Relaxed structures: P4/mmm MnPt(001) on F-43m CuBr(100)

2 cells of MnPt(001) on 2 of CuBr(100), with [100] along [001]; the film is strained by −0.5% and −0.5% in the plane and +0.5% along its normal. The learned potential PET-MAD placed the film on the substrate, for up to three pairs of terminations. DFT then relaxed up to 6 Å on each side of the interface, with the rest of the substrate held and the rest of the film rigid, and the same atoms of each slab alone.

The interface (16 Br, 16 Cu, 16 Mn and 16 Pt atoms), relaxed in r2SCAN+rVV10:
64
Lattice="3.9765 3.9765 0 -3.9765 3.9765 0 0 0 50.4" pbc="T T F"
Br 1.957 3.978 6.91
Cu 1.988 2.698 8.823
Cu 1.988 5.256 8.825
Br -0.003 1.989 10
Br -0.004 5.969 9.999
Cu -0.002 0.002 11.398
Cu 0.003 3.979 11.395
Br -1.988 3.977 12.816
Br 1.988 3.976 12.816
Cu -1.988 1.988 14.222
Cu 1.988 1.988 14.222
Br 0 1.988 15.628
Br 0 5.965 15.628
Cu 0 0 17.034
Cu 0 3.977 17.034
Br -1.988 3.977 18.44
Br 1.988 3.976 18.44
Cu -1.988 1.988 19.846
Cu 1.988 1.988 19.846
Br 0 1.988 21.252
Br 0 5.965 21.252
Cu 0 0 22.658
Cu 0 3.977 22.658
Br -1.984 3.955 24.038
Br 1.972 4.108 24.049
Cu -1.857 6.02 25.29
Cu 1.86 6.052 25.654
Br 0.084 1.901 26.631
Br -0.142 6.122 26.963
Br -1.618 3.652 28.837
Cu 0.649 1.458 28.943
Cu 2.746 3.349 28.93
Mn -1.208 1.298 30.7
Mn -3.263 3.34 30.723
Mn 0.824 3.308 30.704
Mn -1.232 5.35 30.709
Pt 0.791 1.314 32.543
Pt -1.198 3.302 32.508
Pt 0.792 5.287 32.464
Pt 2.791 3.288 32.56
Mn -1.206 1.314 34.369
Mn -3.176 3.295 34.372
Mn 0.789 3.31 34.371
Mn -1.192 5.281 34.372
Pt 0.794 1.31 36.188
Pt -1.194 3.299 36.188
Pt 2.782 3.299 36.188
Pt 0.794 5.287 36.188
Mn -1.194 1.31 38.023
Mn -3.183 3.299 38.023
Mn 0.794 3.299 38.023
Mn -1.194 5.287 38.023
Pt 0.794 1.31 39.857
Pt -1.194 3.299 39.857
Pt 2.782 3.299 39.857
Pt 0.794 5.287 39.857
Mn -1.194 1.31 41.691
Mn -3.183 3.299 41.691
Mn 0.794 3.299 41.691
Mn -1.194 5.287 41.691
Pt 0.794 1.31 43.525
Pt -1.194 3.299 43.525
Pt 2.782 3.299 43.525
Pt 0.794 5.287 43.525

The slab of F-43m CuBr(100) alone (16 Br and 16 Cu atoms), relaxed in r2SCAN+rVV10:
32
Lattice="3.9765 3.9765 0 -3.9765 3.9765 0 0 0 36" pbc="T T F"
Br 1.957 3.978 6.55
Cu 1.988 2.698 8.463
Cu 1.988 5.256 8.465
Br -0.003 1.989 9.64
Br -0.004 5.969 9.639
Cu -0.002 0.002 11.038
Cu 0.003 3.979 11.035
Br -1.988 3.977 12.457
Br 1.988 3.976 12.457
Cu -1.988 1.988 13.863
Cu 1.988 1.988 13.863
Br 0 1.988 15.268
Br 0 5.965 15.268
Cu 0 0 16.674
Cu 0 3.977 16.674
Br -1.988 3.977 18.08
Br 1.988 3.976 18.08
Cu -1.988 1.988 19.486
Cu 1.988 1.988 19.486
Br 0 1.988 20.892
Br 0 5.965 20.892
Cu 0 0 22.298
Cu 0 3.977 22.298
Br -1.987 3.927 23.682
Br 1.988 4.138 23.673
Cu 2.03 2.096 24.83
Cu -1.981 2.224 25.464
Br 0.15 1.734 26.41
Br -0.125 5.702 26.431
Cu -3.227 3.531 27.606
Cu -0.756 3.497 27.616
Br -1.986 4.153 29.45

The strained slab of P4/mmm MnPt(001) alone (16 Mn and 16 Pt atoms), relaxed in r2SCAN+rVV10:
32
Lattice="3.9765 3.9765 0 -3.9765 3.9765 0 0 0 25.92" pbc="T T F"
Mn -1.417 1.491 6.574
Mn -3.405 3.479 6.574
Mn 0.571 3.479 6.574
Mn -1.417 5.467 6.574
Pt 0.571 1.491 8.355
Pt -1.417 3.479 8.355
Pt 2.559 3.479 8.355
Pt 0.571 5.467 8.355
Mn -1.417 1.491 10.22
Mn -3.405 3.479 10.22
Mn 0.571 3.479 10.22
Mn -1.417 5.467 10.22
Pt 0.571 1.491 12.043
Pt -1.417 3.479 12.043
Pt 2.559 3.479 12.043
Pt 0.571 5.467 12.043
Mn -1.417 1.491 13.877
Mn -3.405 3.479 13.877
Mn 0.571 3.479 13.877
Mn -1.417 5.467 13.877
Pt 0.571 1.491 15.711
Pt -1.417 3.479 15.711
Pt 2.559 3.479 15.711
Pt 0.571 5.467 15.711
Mn -1.417 1.491 17.545
Mn -3.405 3.479 17.545
Mn 0.571 3.479 17.545
Mn -1.417 5.467 17.545
Pt 0.571 1.491 19.38
Pt -1.417 3.479 19.38
Pt 2.559 3.479 19.38
Pt 0.571 5.467 19.38

The interface (16 Br, 16 Cu, 16 Mn and 16 Pt atoms), relaxed in r2SCAN+rVV10:
64
Lattice="3.9765 3.9765 0 -3.9765 3.9765 0 0 0 48" pbc="T T F"
Br -1.724 3.981 6.587
Br 1.783 3.982 6.601
Cu -3.946 3.954 7.076
Cu 1.966 1.979 7.964
Cu 1.96 5.986 7.967
Br -0.011 1.989 9.506
Br -0.012 5.964 9.509
Cu 0 0 10.904
Cu 0 3.977 10.904
Br -1.988 3.977 12.31
Br 1.988 3.976 12.31
Cu -1.988 1.988 13.716
Cu 1.988 1.988 13.716
Br 0 1.988 15.122
Br 0 5.965 15.122
Cu 0 0 16.528
Cu 0 3.977 16.528
Br -1.988 3.977 17.934
Br 1.988 3.976 17.934
Cu -1.988 1.988 19.34
Cu 1.988 1.988 19.34
Br 0 1.988 20.745
Br 0 5.965 20.745
Cu -0.215 4.102 22.247
Cu 0.139 0.142 22.287
Br 1.949 3.887 23.485
Cu -1.976 5.599 23.559
Br -2.012 3.345 23.671
Br 0.057 1.541 26.208
Br -0.274 5.806 26.181
Cu -0.14 3.679 27.346
Cu 1.874 5.691 27.338
Mn -0.147 1.721 28.98
Mn -0.112 5.662 28.965
Mn -2.116 3.688 29.059
Mn 1.85 3.7 29.058
Pt -0.132 3.694 30.845
Pt -2.119 5.682 30.771
Pt 1.855 5.681 30.848
Pt -0.133 7.668 30.77
Mn -0.123 1.694 32.655
Mn -2.132 3.703 32.668
Mn 1.862 3.686 32.668
Mn -0.147 5.695 32.657
Pt -0.136 3.695 34.481
Pt -2.125 5.684 34.481
Pt 1.852 5.684 34.481
Pt -0.136 7.672 34.481
Mn -0.136 1.707 36.315
Mn -2.125 3.695 36.315
Mn 1.852 3.695 36.315
Mn -0.136 5.684 36.315
Pt -0.136 3.695 38.149
Pt -2.125 5.684 38.149
Pt 1.852 5.684 38.149
Pt -0.136 7.672 38.149
Mn -0.136 1.707 39.983
Mn -2.125 3.695 39.983
Mn 1.852 3.695 39.983
Mn -0.136 5.684 39.983
Pt -0.136 3.695 41.818
Pt -2.125 5.684 41.818
Pt 1.852 5.684 41.818
Pt -0.136 7.672 41.818

The slab of F-43m CuBr(100) alone (16 Br and 16 Cu atoms), relaxed in r2SCAN+rVV10:
32
Lattice="3.9765 3.9765 0 -3.9765 3.9765 0 0 0 33.6" pbc="T T F"
Br -1.724 3.981 6.823
Br 1.783 3.982 6.837
Cu -3.946 3.954 7.311
Cu 1.966 1.979 8.199
Cu 1.96 5.986 8.202
Br -0.011 1.989 9.741
Br -0.012 5.964 9.744
Cu 0 0 11.14
Cu 0 3.977 11.14
Br -1.988 3.977 12.546
Br 1.988 3.976 12.546
Cu -1.988 1.988 13.951
Cu 1.988 1.988 13.951
Br 0 1.988 15.357
Br 0 5.965 15.357
Cu 0 0 16.763
Cu 0 3.977 16.763
Br -1.988 3.977 18.169
Br 1.988 3.976 18.169
Cu -1.988 1.988 19.575
Cu 1.988 1.988 19.575
Br 0 1.988 20.981
Br 0 5.965 20.981
Cu 0.001 0.014 22.379
Cu 0.005 3.987 22.399
Br -1.993 3.896 23.785
Br 1.999 3.898 23.789
Cu -1.799 5.77 25.296
Cu 1.828 5.775 25.303
Cu 0.006 4.233 26.338
Br 0.012 1.978 26.537
Br 0.01 6.446 26.781
